Relaxed structures from a DFT study of these cases:
- MoCl5 adsorbed on a full inhibitor layer of tris(dimethylamino)(methyl)silane (bound by SiMe(NMe2)3 → SiC5H15N2* + C2H6N*; 1.3 per nm²) on bare Mo(110)
- the reaction MoCl5 → MoCl4* + Cl* at a full inhibitor layer of tris(dimethylamino)(methyl)silane (bound by SiMe(NMe2)3 → SiC5H15N2* + C2H6N*; 1.3 per nm²) on bare Mo(110)
- MoCl5 adsorbed on a full inhibitor layer of tris(dimethylamino)(methyl)silane (bound by SiMe(NMe2)3 → SiC5H15N2* + C2H6N*; 1.3 per nm²), less one molecule per cell, on bare Mo(110)
- the reaction MoCl5 → MoCl4* + Cl* at a full inhibitor layer of tris(dimethylamino)(methyl)silane (bound by SiMe(NMe2)3 → SiC5H15N2* + C2H6N*; 1.3 per nm²), less one molecule per cell, on bare Mo(110)

They can include metastable forms and reference structures, such as a clean host or a free molecule. Learned potentials proposed many of the starting structures, and made any amorphous part.

A slab (C14Cl5H42Mo89N6Si2, net moment 2 μB), relaxed in r2SCAN+rVV10 with the first 44 atoms held:
158
Lattice="12.9631 0 0 -6.1003 11.8623 0 0 0 27.5" pbc="T T F"
Mo 6.482 0 6
Mo 9.15 0.539 6
Mo 11.819 1.078 6
Mo 1.525 1.618 6
Mo 4.194 2.157 6
Mo 6.863 2.696 6
Mo 9.532 3.235 6
Mo -0.762 3.774 6
Mo 1.906 4.314 6
Mo 4.575 4.853 6
Mo 7.244 5.392 6
Mo -3.05 5.931 6
Mo -0.381 6.47 6
Mo 2.288 7.01 6
Mo 4.957 7.549 6
Mo 7.625 8.088 6
Mo -2.669 8.627 6
Mo 0 9.166 6
Mo 2.669 9.706 6
Mo 5.338 10.245 6
Mo -4.957 10.784 6
Mo -2.288 11.323 6
Mo 0 0 8.223
Mo 2.669 0.539 8.223
Mo 5.338 1.078 8.223
Mo 8.007 1.618 8.223
Mo 10.676 2.157 8.223
Mo 0.381 2.696 8.223
Mo 3.05 3.235 8.223
Mo 5.719 3.774 8.223
Mo 8.388 4.314 8.223
Mo -1.906 4.853 8.223
Mo 0.763 5.392 8.223
Mo 3.431 5.931 8.223
Mo 6.1 6.47 8.223
Mo 8.769 7.01 8.223
Mo -1.525 7.549 8.223
Mo 1.144 8.088 8.223
Mo 3.813 8.627 8.223
Mo 6.482 9.166 8.223
Mo -3.813 9.706 8.223
Mo -1.144 10.245 8.223
Mo 1.525 10.784 8.223
Mo 4.194 11.323 8.223
Mo 6.875 2.69 10.443
Mo 1.896 4.307 10.448
Mo 2.292 7.002 10.45
Mo 4.943 7.555 10.445
Mo -4.955 10.789 10.442
Mo -2.287 11.316 10.443
Mo 9.171 0.55 10.465
Mo 11.831 1.092 10.469
Mo 1.535 1.61 10.457
Mo 4.201 2.162 10.466
Mo 9.529 3.243 10.46
Mo -0.784 3.777 10.457
Mo 4.571 4.85 10.474
Mo 7.246 5.394 10.474
Mo -3.041 5.941 10.452
Mo -0.364 6.465 10.454
Mo 7.617 8.082 10.472
Mo -2.676 8.635 10.461
Mo -0.014 9.15 10.458
Mo 2.65 9.698 10.464
Mo 5.357 10.272 10.468
Mo 0.366 11.834 10.469
Mo 5.342 1.056 12.546
Mo 8.34 4.299 12.549
Mo 6.48 9.185 12.544
Mo 2.654 0.515 12.559
Mo 7.996 1.617 12.579
Mo 0.437 2.677 12.603
Mo -1.892 4.88 12.589
Mo 0.765 5.368 12.571
Mo 3.47 5.939 12.553
Mo -1.567 7.562 12.611
Mo 3.818 8.621 12.569
Mo -3.803 9.728 12.564
Mo 1.541 10.787 12.562
Mo 4.178 11.321 12.584
Mo 10.616 2.183 12.694
Mo 3.089 3.199 12.682
Mo 5.707 3.785 12.673
Mo 6.116 6.45 12.678
Mo 8.733 7.039 12.684
Mo 1.172 8.065 12.683
Mo -0.006 0.042 12.771
Mo -1.129 10.224 12.771
N 4.428 3.42 14.422
N 7.402 6.781 14.427
H 4.79 1.318 14.656
H 7.026 8.874 14.662
Si -0.458 1.883 14.84
H -1.255 4.414 14.814
H 7.7 4.71 14.848
Si -0.661 8.379 14.848
H 4.177 5.492 14.852
N 1.12 7.944 14.937
H 4.414 11.387 14.897
N 12.57 0.067 15.04
N 10.775 2.507 14.977
H 9.925 4.442 15.018
H 0.52 5.903 15.041
N -0.926 10.172 15.098
H 2.262 6.212 15.245
H 2.222 9.752 15.16
H 0.949 11.177 15.237
C 4.672 2.243 15.252
C 10.848 3.938 15.32
C 7.172 7.959 15.267
H 3.152 8.264 15.347
H -3 9.777 15.319
C 4.199 4.517 15.366
C 7.638 5.681 15.369
H 9.416 0.95 15.515
C 1.267 6.579 15.485
H 5.485 10.132 15.546
C 5.294 11.205 15.538
H 1.642 0.217 15.557
C 2.186 8.745 15.563
H -2.507 11.446 15.627
H 8.825 2.586 15.748
C 9.708 1.944 15.834
C -2.224 10.403 15.766
H -5.156 10.469 15.766
H 3.822 2.039 15.921
H 5.573 2.371 15.865
H 3.263 4.377 15.92
H 8.562 5.848 15.938
H 6.304 7.832 15.923
H 8.043 8.175 15.903
C 0.076 10.956 15.853
C -5.343 11.535 15.881
H 5.74 0.051 16.136
H 5.01 4.584 16.101
H 6.816 5.599 16.091
H 0.434 3.689 16.307
H -1.312 6.491 16.343
C 0.385 2.601 16.375
H -1.972 4.094 16.397
C -1.416 7.574 16.383
H 1.411 2.244 16.463
H -2.482 7.793 16.453
H 1.146 6.576 16.575
H 2.052 8.777 16.647
H 5.034 11.503 16.557
H -2.165 10.185 16.839
H 0.388 10.444 16.769
H 10.017 1.914 16.886
H -5.542 11.734 16.939
H -0.147 2.341 17.296
H -0.92 7.925 17.296
Cl 4.324 6.909 17.631
Cl 3.135 10.802 18.232
Cl 6.147 9.463 18.522
Mo 3.899 8.753 18.937
Cl 1.611 8.032 19.101
Cl 4.234 8.525 21.132

A slab (C14Cl5H42Mo89N6Si2, net moment 2 μB), relaxed in r2SCAN+rVV10 with the first 44 atoms held:
158
Lattice="12.9631 0 0 -6.1003 11.8623 0 0 0 27.5" pbc="T T F"
Mo 6.482 0 6
Mo 9.15 0.539 6
Mo 11.819 1.078 6
Mo 1.525 1.618 6
Mo 4.194 2.157 6
Mo 6.863 2.696 6
Mo 9.532 3.235 6
Mo -0.762 3.774 6
Mo 1.906 4.314 6
Mo 4.575 4.853 6
Mo 7.244 5.392 6
Mo -3.05 5.931 6
Mo -0.381 6.47 6
Mo 2.288 7.01 6
Mo 4.957 7.549 6
Mo 7.625 8.088 6
Mo -2.669 8.627 6
Mo 0 9.166 6
Mo 2.669 9.706 6
Mo 5.338 10.245 6
Mo -4.957 10.784 6
Mo -2.288 11.323 6
Mo 0 0 8.223
Mo 2.669 0.539 8.223
Mo 5.338 1.078 8.223
Mo 8.007 1.618 8.223
Mo 10.676 2.157 8.223
Mo 0.381 2.696 8.223
Mo 3.05 3.235 8.223
Mo 5.719 3.774 8.223
Mo 8.388 4.314 8.223
Mo -1.906 4.853 8.223
Mo 0.763 5.392 8.223
Mo 3.431 5.931 8.223
Mo 6.1 6.47 8.223
Mo 8.769 7.01 8.223
Mo -1.525 7.549 8.223
Mo 1.144 8.088 8.223
Mo 3.813 8.627 8.223
Mo 6.482 9.166 8.223
Mo -3.813 9.706 8.223
Mo -1.144 10.245 8.223
Mo 1.525 10.784 8.223
Mo 4.194 11.323 8.223
Mo 6.877 2.686 10.444
Mo 1.899 4.308 10.446
Mo -0.367 6.462 10.446
Mo 2.291 7 10.446
Mo 4.939 7.556 10.442
Mo -4.951 10.786 10.448
Mo -2.284 11.315 10.446
Mo 9.165 0.55 10.466
Mo 11.836 1.088 10.474
Mo 1.535 1.61 10.457
Mo 4.205 2.162 10.465
Mo 9.53 3.24 10.456
Mo -0.785 3.773 10.45
Mo 4.569 4.847 10.474
Mo 7.243 5.394 10.472
Mo -3.044 5.941 10.452
Mo 7.619 8.085 10.477
Mo -2.676 8.636 10.462
Mo -0.003 9.145 10.463
Mo 2.65 9.695 10.466
Mo 5.363 10.272 10.469
Mo 0.367 11.837 10.474
Mo 8.333 4.301 12.539
Mo 3.828 8.612 12.543
Mo 6.478 9.187 12.544
Mo 2.651 0.54 12.551
Mo 5.338 1.059 12.564
Mo 7.987 1.621 12.584
Mo 0.443 2.677 12.606
Mo -1.888 4.875 12.592
Mo 0.776 5.374 12.552
Mo 3.457 5.943 12.568
Mo -1.522 7.517 12.601
Mo -3.811 9.707 12.588
Mo 1.545 10.78 12.58
Mo 4.195 11.327 12.581
Mo 10.615 2.201 12.682
Mo 3.088 3.198 12.688
Mo 5.688 3.792 12.681
Mo 6.119 6.446 12.665
Mo 8.736 7.037 12.688
Mo 1.141 8.065 12.723
Mo -1.149 10.252 12.722
Mo 0.005 0.055 12.786
N 4.39 3.508 14.438
N 7.404 6.693 14.434
H 4.87 1.449 14.745
H 7.799 4.606 14.732
H 4.236 11.611 14.713
H -1.079 4.443 14.802
H 10.093 4.612 14.842
H 4.006 5.583 14.759
Si -0.666 8.335 14.844
H 6.958 8.744 14.767
H 1.606 10.434 14.848
Si -0.47 1.898 14.851
N 10.8 2.611 14.94
H -3.239 9.124 14.866
N 12.427 0.079 15.04
N 1.166 8.345 14.976
N -1.318 10.03 15.045
C -2.012 4.046 15.24
H -3.222 10.892 15.165
C 4.634 2.362 15.315
C 4.04 4.628 15.314
C 7.649 5.542 15.303
C 7.11 7.811 15.334
H 2.974 9.367 15.256
H 5.185 10.187 15.273
H 1.24 6.275 15.444
C 1.903 9.534 15.412
C -2.741 9.945 15.415
C 5.068 11.268 15.367
H 9.312 1.175 15.478
H 2.772 7.148 15.598
H 0.159 11.474 15.593
C 9.724 2.114 15.832
H 8.906 2.839 15.831
H 3.072 4.465 15.802
C 1.695 7.212 15.771
H 1.407 0.121 15.862
H 3.746 2.118 15.916
H 8.526 5.707 15.942
H 6.207 7.623 15.929
H 7.504 10.391 15.855
H 5.476 2.55 15.996
H 6.791 5.34 15.959
H 7.942 8.004 16.027
C -0.702 10.969 16.019
C -5.632 11.455 16.012
H 4.795 4.779 16.1
H -1.963 4.235 16.319
H -1.435 11.732 16.283
C 0.368 2.551 16.413
H 0.42 3.64 16.38
H -0.843 6.415 16.433
H -2.347 7.323 16.366
C -1.26 7.421 16.386
H 4.745 11.498 16.389
H 1.393 2.191 16.496
H -2.874 9.745 16.487
H 1.729 9.743 16.472
H 1.517 7.372 16.84
H 10.082 1.986 16.859
H -0.408 10.456 16.94
H 6.979 11.613 17.036
H -0.177 2.254 17.316
H -0.965 7.95 17.299
Cl 7.91 0.362 17.958
Cl 4.314 9.052 17.988
Cl 11.045 0.299 18.922
Cl 1.173 9.184 19.005
Mo 3.071 10.656 19.054
Cl 3.098 10.687 21.287

A slab (C14H42Mo88N6Si2), relaxed in r2SCAN+rVV10 with the first 44 atoms held:
152
Lattice="12.9631 0 0 -6.1003 11.8623 0 0 0 25" pbc="T T F"
Mo 6.482 0 6
Mo 9.15 0.539 6
Mo 11.819 1.078 6
Mo 1.525 1.618 6
Mo 4.194 2.157 6
Mo 6.863 2.696 6
Mo 9.532 3.235 6
Mo -0.762 3.774 6
Mo 1.906 4.314 6
Mo 4.575 4.853 6
Mo 7.244 5.392 6
Mo -3.05 5.931 6
Mo -0.381 6.47 6
Mo 2.288 7.01 6
Mo 4.957 7.549 6
Mo 7.625 8.088 6
Mo -2.669 8.627 6
Mo 0 9.166 6
Mo 2.669 9.706 6
Mo 5.338 10.245 6
Mo -4.957 10.784 6
Mo -2.288 11.323 6
Mo 0 0 8.223
Mo 2.669 0.539 8.223
Mo 5.338 1.078 8.223
Mo 8.007 1.618 8.223
Mo 10.676 2.157 8.223
Mo 0.381 2.696 8.223
Mo 3.05 3.235 8.223
Mo 5.719 3.774 8.223
Mo 8.388 4.314 8.223
Mo -1.906 4.853 8.223
Mo 0.763 5.392 8.223
Mo 3.431 5.931 8.223
Mo 6.1 6.47 8.223
Mo 8.769 7.01 8.223
Mo -1.525 7.549 8.223
Mo 1.144 8.088 8.223
Mo 3.813 8.627 8.223
Mo 6.482 9.166 8.223
Mo -3.813 9.706 8.223
Mo -1.144 10.245 8.223
Mo 1.525 10.784 8.223
Mo 4.194 11.323 8.223
Mo 6.876 2.691 10.436
Mo 4.944 7.554 10.437
Mo -4.957 10.789 10.442
Mo -2.287 11.317 10.442
Mo 9.171 0.548 10.463
Mo 11.831 1.094 10.471
Mo 1.534 1.609 10.462
Mo 4.199 2.166 10.467
Mo 9.529 3.238 10.457
Mo -0.784 3.777 10.457
Mo 1.896 4.306 10.455
Mo 4.572 4.852 10.473
Mo 7.247 5.392 10.473
Mo -3.039 5.94 10.455
Mo -0.36 6.469 10.457
Mo 2.29 7.006 10.456
Mo 7.62 8.079 10.467
Mo -2.678 8.635 10.462
Mo -0.012 9.151 10.47
Mo 2.648 9.697 10.463
Mo 5.357 10.268 10.466
Mo 0.362 11.839 10.466
Mo 5.348 1.058 12.539
Mo 8.342 4.298 12.546
Mo 3.477 5.946 12.549
Mo 6.472 9.187 12.539
Mo 2.663 0.521 12.56
Mo 7.994 1.614 12.574
Mo 0.434 2.676 12.618
Mo -1.899 4.876 12.574
Mo 0.757 5.369 12.573
Mo -1.577 7.569 12.618
Mo 3.825 8.629 12.573
Mo -3.809 9.723 12.561
Mo 1.549 10.787 12.572
Mo 4.17 11.319 12.573
Mo 10.623 2.175 12.704
Mo 3.088 3.204 12.692
Mo 5.699 3.789 12.676
Mo 6.119 6.455 12.675
Mo 8.732 7.04 12.692
Mo 1.195 8.071 12.706
Mo 12.948 0.025 12.768
Mo -1.128 10.222 12.766
N 4.412 3.5 14.453
N 7.407 6.741 14.452
H 4.797 1.429 14.73
H 7.026 8.812 14.732
Si -0.449 1.863 14.834
H 7.748 4.666 14.813
H 4.072 5.574 14.817
Si -0.697 8.384 14.834
H -1.307 4.375 14.899
H 0.177 5.874 14.912
N 10.773 2.45 15.011
N 1.047 7.806 15.014
N 12.63 0.05 15.094
H 9.886 4.359 15.104
H 1.945 5.903 15.122
N -0.825 10.195 15.094
H 1.189 10.858 15.088
H 4.508 11.272 15.07
C 4.648 2.348 15.317
C 7.17 7.892 15.318
C 10.815 3.869 15.399
C 4.148 4.615 15.359
C 7.664 5.623 15.357
C 1.013 6.389 15.412
H 2.369 9.412 15.447
H -2.893 9.985 15.449
H 1.731 0.247 15.471
H 9.439 0.854 15.453
H 6.136 0.14 15.742
H 8.799 2.464 15.709
H 3.024 7.808 15.703
H 5.646 10.104 15.709
H -5.016 10.487 15.708
C 0.284 10.94 15.696
C 5.411 11.169 15.68
H -2.257 11.611 15.692
C 9.697 1.844 15.814
C 2.121 8.421 15.811
C -2.046 10.551 15.836
C -5.223 11.548 15.848
H 3.224 4.446 15.929
H 8.58 5.792 15.94
H 6.28 7.74 15.948
H 3.783 2.151 15.971
H 5.535 2.501 15.95
H 8.033 8.086 15.976
H 4.966 4.747 16.082
H 6.837 5.488 16.069
H 0.392 3.673 16.338
H -1.527 6.571 16.343
H 1.43 2.267 16.441
C 0.388 2.584 16.386
C -1.536 7.66 16.385
H -2.581 7.967 16.431
H -2.009 3.991 16.483
H 0.872 6.273 16.496
H 0.5 10.586 16.715
H 5.193 11.511 16.702
H 9.97 1.801 16.879
H 1.855 8.464 16.877
H -1.932 10.349 16.91
H -5.347 11.752 16.921
H -0.115 2.283 17.314
H -1.042 7.971 17.314

A slab (C14Cl5H42Mo89N6Si2, net moment 1.6 μB), relaxed in r2SCAN+rVV10 with the first 44 atoms held:
158
Lattice="12.9631 0 0 -6.1003 11.8623 0 0 0 27.5" pbc="T T F"
Mo 6.482 0 6
Mo 9.15 0.539 6
Mo 11.819 1.078 6
Mo 1.525 1.618 6
Mo 4.194 2.157 6
Mo 6.863 2.696 6
Mo 9.532 3.235 6
Mo -0.762 3.774 6
Mo 1.906 4.314 6
Mo 4.575 4.853 6
Mo 7.244 5.392 6
Mo -3.05 5.931 6
Mo -0.381 6.47 6
Mo 2.288 7.01 6
Mo 4.957 7.549 6
Mo 7.625 8.088 6
Mo -2.669 8.627 6
Mo 0 9.166 6
Mo 2.669 9.706 6
Mo 5.338 10.245 6
Mo -4.957 10.784 6
Mo -2.288 11.323 6
Mo 0 0 8.223
Mo 2.669 0.539 8.223
Mo 5.338 1.078 8.223
Mo 8.007 1.618 8.223
Mo 10.676 2.157 8.223
Mo 0.381 2.696 8.223
Mo 3.05 3.235 8.223
Mo 5.719 3.774 8.223
Mo 8.388 4.314 8.223
Mo -1.906 4.853 8.223
Mo 0.763 5.392 8.223
Mo 3.431 5.931 8.223
Mo 6.1 6.47 8.223
Mo 8.769 7.01 8.223
Mo -1.525 7.549 8.223
Mo 1.144 8.088 8.223
Mo 3.813 8.627 8.223
Mo 6.482 9.166 8.223
Mo -3.813 9.706 8.223
Mo -1.144 10.245 8.223
Mo 1.525 10.784 8.223
Mo 4.194 11.323 8.223
Mo 9.533 3.244 10.436
Mo -0.774 3.756 10.411
Mo 1.887 4.313 10.425
Mo 2.281 7.014 10.448
Mo 4.954 7.55 10.435
Mo -4.95 10.782 10.445
Mo 0.366 11.834 10.441
Mo 9.164 0.566 10.464
Mo 11.829 1.097 10.45
Mo 1.537 1.602 10.45
Mo 4.192 2.168 10.471
Mo 6.866 2.705 10.475
Mo 4.567 4.861 10.484
Mo 7.259 5.378 10.474
Mo -3.05 5.929 10.473
Mo -0.372 6.473 10.465
Mo 7.608 8.083 10.468
Mo -2.674 8.617 10.506
Mo -0.014 9.157 10.47
Mo 2.648 9.697 10.457
Mo 5.351 10.276 10.464
Mo -2.291 11.304 10.456
Mo 5.341 1.033 12.533
Mo 8.003 1.619 12.514
Mo -1.949 4.781 12.53
Mo 3.381 5.9 12.542
Mo 3.806 8.625 12.527
Mo 6.495 9.243 12.534
Mo 4.186 11.357 12.536
Mo 2.64 0.496 12.569
Mo 0.366 2.718 12.582
Mo 0.792 5.351 12.551
Mo -3.771 9.704 12.625
Mo 1.519 10.763 12.557
Mo 10.669 2.174 12.736
Mo 3.063 3.16 12.691
Mo 8.283 4.326 12.664
Mo 6.045 6.536 12.708
Mo -1.424 7.607 12.69
Mo 1.194 8.072 12.74
Mo -6.091 11.861 12.704
Mo 5.624 3.828 12.76
Mo 8.706 6.964 12.8
Mo -1.149 10.21 12.798
H 5.855 1.697 14.344
Cl -2.409 6.193 14.407
N 4.153 3.013 14.527
H 4.142 8.726 14.564
H 5.92 9.216 14.632
N 5.549 7.113 14.732
H 2.095 1.318 14.769
Si -0.483 1.916 14.837
H 1.497 10.653 14.821
H 4.313 11.473 14.788
H 4.275 0.918 14.887
C 4.881 1.828 14.919
Cl 7.045 4.057 14.894
H 3.572 6.444 14.854
Cl -4.404 8.74 14.889
N 10.658 1.721 14.99
H 0.096 5.938 14.965
Si -0.568 8.513 14.954
C 5.166 8.483 14.964
N 0.283 0.281 15.105
H 8.938 0.557 15.141
H 1.847 5.827 15.132
N 1.112 7.812 15.126
H -3.84 11.414 15.094
H 4.832 5.228 15.197
Mo 7.473 6.461 15.245
N -0.561 10.319 15.206
H 6.688 0.224 15.342
C 4.553 6.256 15.342
C 1.717 0.464 15.36
C 10.006 0.471 15.355
C 0.967 6.379 15.463
C 0.691 11.013 15.486
H 10.39 3.748 15.55
H 2.848 4.32 15.568
H 8.968 2.737 15.71
C 10.047 2.762 15.837
C 3.549 3.516 15.767
H 2.502 9.288 15.78
H 5.302 1.928 15.931
H 5.07 8.679 16.042
H 5.685 10.872 16
C 2.008 8.395 16.147
H -2.483 10.221 16.096
C 6.663 11.28 16.205
H 2.998 2.704 16.252
C -1.522 10.696 16.266
H -1.661 11.771 16.301
H 10.132 0.238 16.422
H 1.915 0.687 16.418
C -0.028 2.917 16.378
H 1.045 3.092 16.405
H -0.517 3.892 16.368
H 4.449 6.467 16.416
H 2.777 7.678 16.42
H 7.342 10.441 16.352
H 4.307 3.85 16.488
H 0.839 6.227 16.541
H 1.034 10.839 16.514
C -1.336 7.891 16.58
H -1.284 6.81 16.673
H -2.386 8.145 16.705
H 10.278 2.597 16.895
Cl 8.959 5.501 16.899
H 1.456 8.638 17.063
H 6.618 11.845 17.145
H -1.152 10.387 17.249
H -0.318 2.41 17.305
Cl 6.759 7.614 17.363
H -0.783 8.317 17.423

A slab (C7Cl5H21Mo89N3Si, net moment 0.6 μB), relaxed in r2SCAN+rVV10 with the first 44 atoms held:
126
Lattice="12.9631 0 0 -6.1003 11.8623 0 0 0 25" pbc="T T F"
Mo 6.482 0 6
Mo 9.15 0.539 6
Mo 11.819 1.078 6
Mo 1.525 1.618 6
Mo 4.194 2.157 6
Mo 6.863 2.696 6
Mo 9.532 3.235 6
Mo -0.762 3.774 6
Mo 1.906 4.314 6
Mo 4.575 4.853 6
Mo 7.244 5.392 6
Mo -3.05 5.931 6
Mo -0.381 6.47 6
Mo 2.288 7.01 6
Mo 4.957 7.549 6
Mo 7.625 8.088 6
Mo -2.669 8.627 6
Mo 0 9.166 6
Mo 2.669 9.706 6
Mo 5.338 10.245 6
Mo -4.957 10.784 6
Mo -2.288 11.323 6
Mo 0 0 8.223
Mo 2.669 0.539 8.223
Mo 5.338 1.078 8.223
Mo 8.007 1.618 8.223
Mo 10.676 2.157 8.223
Mo 0.381 2.696 8.223
Mo 3.05 3.235 8.223
Mo 5.719 3.774 8.223
Mo 8.388 4.314 8.223
Mo -1.906 4.853 8.223
Mo 0.763 5.392 8.223
Mo 3.431 5.931 8.223
Mo 6.1 6.47 8.223
Mo 8.769 7.01 8.223
Mo -1.525 7.549 8.223
Mo 1.144 8.088 8.223
Mo 3.813 8.627 8.223
Mo 6.482 9.166 8.223
Mo -3.813 9.706 8.223
Mo -1.144 10.245 8.223
Mo 1.525 10.784 8.223
Mo 4.194 11.323 8.223
Mo 6.861 2.683 10.443
Mo 1.918 4.315 10.444
Mo -3.041 5.948 10.449
Mo 2.291 7.016 10.434
Mo 4.942 7.552 10.449
Mo -4.954 10.778 10.429
Mo 9.169 0.548 10.466
Mo 11.81 1.096 10.471
Mo 1.531 1.608 10.469
Mo 4.196 2.144 10.473
Mo 9.523 3.247 10.462
Mo -0.795 3.781 10.457
Mo 4.576 4.853 10.466
Mo 7.252 5.402 10.483
Mo -0.363 6.471 10.458
Mo 7.614 8.069 10.454
Mo -2.671 8.631 10.467
Mo -0.015 9.159 10.455
Mo 2.659 9.698 10.464
Mo 5.356 10.252 10.457
Mo -2.286 11.326 10.462
Mo 0.367 11.841 10.456
Mo 8.361 4.292 12.528
Mo 0.779 5.426 12.541
Mo 6.462 9.155 12.548
Mo -3.818 9.665 12.523
Mo 2.688 0.529 12.61
Mo 5.337 1.083 12.579
Mo 7.952 1.603 12.561
Mo 0.403 2.739 12.602
Mo 5.688 3.753 12.596
Mo -1.875 4.885 12.618
Mo 3.49 5.94 12.574
Mo -1.553 7.561 12.622
Mo 3.828 8.614 12.578
Mo 1.519 10.778 12.553
Mo 4.155 11.303 12.64
Mo -6.094 11.849 12.649
Mo 3.077 3.274 12.662
Mo 6.12 6.432 12.695
Mo 8.734 7.055 12.695
Mo 1.201 8.067 12.712
Mo 10.694 2.153 12.762
Mo -1.133 10.227 12.757
N 7.438 6.724 14.433
Mo -0.538 1.683 14.786
Cl 1.558 3.147 14.814
H 7.918 4.653 14.752
Si -0.61 8.448 14.839
H 6.924 8.786 14.769
Cl -4.937 11.747 14.843
Cl 10.181 0.577 14.891
Cl 10.916 3.73 14.877
H 0.413 5.91 15.002
N 1.144 7.915 15.012
H 1.177 11.038 14.972
N -0.807 10.258 15.056
H 2.177 6.087 15.23
C 7.718 5.582 15.314
C 7.171 7.863 15.321
H 2.366 9.623 15.383
H 6.043 0.304 15.512
C 1.198 6.513 15.475
H -2.864 9.995 15.493
C 0.263 11.12 15.57
H 3.127 8.07 15.67
H -2.262 11.647 15.672
C 2.189 8.627 15.773
C -2.021 10.595 15.831
H 8.592 5.778 15.947
H 8.048 8.107 15.936
H 6.856 5.354 15.956
H 6.326 7.648 15.986
H -1.43 6.579 16.262
C -1.47 7.666 16.33
H -2.522 7.948 16.354
H 1.049 6.443 16.56
H 0.509 10.882 16.613
H 1.934 8.682 16.839
H -1.86 10.419 16.901
Cl -0.478 1.816 17.189
H -1.009 7.97 17.277

A slab (C7Cl5H21Mo89N3Si), relaxed in r2SCAN+rVV10 with the first 44 atoms held:
126
Lattice="12.9631 0 0 -6.1003 11.8623 0 0 0 25" pbc="T T F"
Mo 6.482 0 6
Mo 9.15 0.539 6
Mo 11.819 1.078 6
Mo 1.525 1.618 6
Mo 4.194 2.157 6
Mo 6.863 2.696 6
Mo 9.532 3.235 6
Mo -0.762 3.774 6
Mo 1.906 4.314 6
Mo 4.575 4.853 6
Mo 7.244 5.392 6
Mo -3.05 5.931 6
Mo -0.381 6.47 6
Mo 2.288 7.01 6
Mo 4.957 7.549 6
Mo 7.625 8.088 6
Mo -2.669 8.627 6
Mo 0 9.166 6
Mo 2.669 9.706 6
Mo 5.338 10.245 6
Mo -4.957 10.784 6
Mo -2.288 11.323 6
Mo 0 0 8.223
Mo 2.669 0.539 8.223
Mo 5.338 1.078 8.223
Mo 8.007 1.618 8.223
Mo 10.676 2.157 8.223
Mo 0.381 2.696 8.223
Mo 3.05 3.235 8.223
Mo 5.719 3.774 8.223
Mo 8.388 4.314 8.223
Mo -1.906 4.853 8.223
Mo 0.763 5.392 8.223
Mo 3.431 5.931 8.223
Mo 6.1 6.47 8.223
Mo 8.769 7.01 8.223
Mo -1.525 7.549 8.223
Mo 1.144 8.088 8.223
Mo 3.813 8.627 8.223
Mo 6.482 9.166 8.223
Mo -3.813 9.706 8.223
Mo -1.144 10.245 8.223
Mo 1.525 10.784 8.223
Mo 4.194 11.323 8.223
Mo 9.13 0.553 10.433
Mo 6.847 2.698 10.431
Mo 9.508 3.25 10.424
Mo 4.584 4.874 10.447
Mo -3.039 5.95 10.443
Mo 2.293 7.003 10.437
Mo 4.938 7.548 10.443
Mo -4.94 10.767 10.434
Mo -2.285 11.316 10.443
Mo 11.835 1.088 10.471
Mo 1.518 1.594 10.505
Mo 4.19 2.145 10.469
Mo -0.776 3.766 10.49
Mo 1.899 4.293 10.495
Mo 7.252 5.418 10.471
Mo -0.359 6.464 10.473
Mo 7.619 8.066 10.464
Mo -2.666 8.63 10.464
Mo -0.004 9.145 10.45
Mo 2.648 9.692 10.455
Mo 5.343 10.25 10.454
Mo 0.371 11.855 10.472
Mo 8.413 4.313 12.499
Mo 3.788 8.555 12.546
Mo -3.824 9.721 12.546
Mo 2.611 0.562 12.624
Mo 5.374 1.091 12.564
Mo 10.587 2.169 12.589
Mo 3.158 3.312 12.608
Mo 5.713 3.751 12.573
Mo -1.892 4.852 12.614
Mo 0.834 5.448 12.583
Mo 3.465 5.931 12.608
Mo -1.524 7.562 12.607
Mo 6.447 9.158 12.555
Mo 1.546 10.772 12.553
Mo 4.21 11.285 12.601
Mo 7.981 1.565 12.669
Mo 6.146 6.44 12.698
Mo 8.765 7.025 12.696
Mo -1.175 10.289 12.715
Mo 6.872 11.836 12.673
Mo 1.135 8.096 12.767
Mo 0.299 2.598 12.908
N 7.523 6.527 14.442
Mo 11.765 1.201 14.575
Cl 2.266 2.168 14.586
H 7.801 4.378 14.564
Cl -0.311 4.482 14.576
Cl 5.631 10.602 14.696
Si -0.65 8.518 14.842
Cl 9.253 1.845 14.885
H 1.754 10.531 14.922
N 1.183 8.472 15.043
H 7.299 8.556 15.009
H -3.267 9.315 14.996
N -1.338 10.218 15.026
C 7.773 5.292 15.193
H -3.251 11.078 15.287
H 0.251 11.589 15.402
H 1.15 6.403 15.545
C 7.356 7.569 15.467
H 3.01 9.419 15.458
C 1.939 9.633 15.525
C -2.737 10.136 15.499
H 2.733 7.174 15.628
H 4.736 0.337 15.711
H 8.714 5.346 15.753
C 1.667 7.314 15.831
C -0.721 11.316 15.796
H 6.952 5.083 15.893
H 6.443 7.396 16.052
H 8.208 7.57 16.163
H -2.391 7.536 16.315
H -0.929 6.573 16.393
C -1.303 7.596 16.357
H -2.779 9.948 16.58
H 1.694 9.871 16.568
Cl -0.577 1.769 16.762
H 1.523 7.491 16.904
H -0.636 11.056 16.859
H -1.021 8.101 17.289
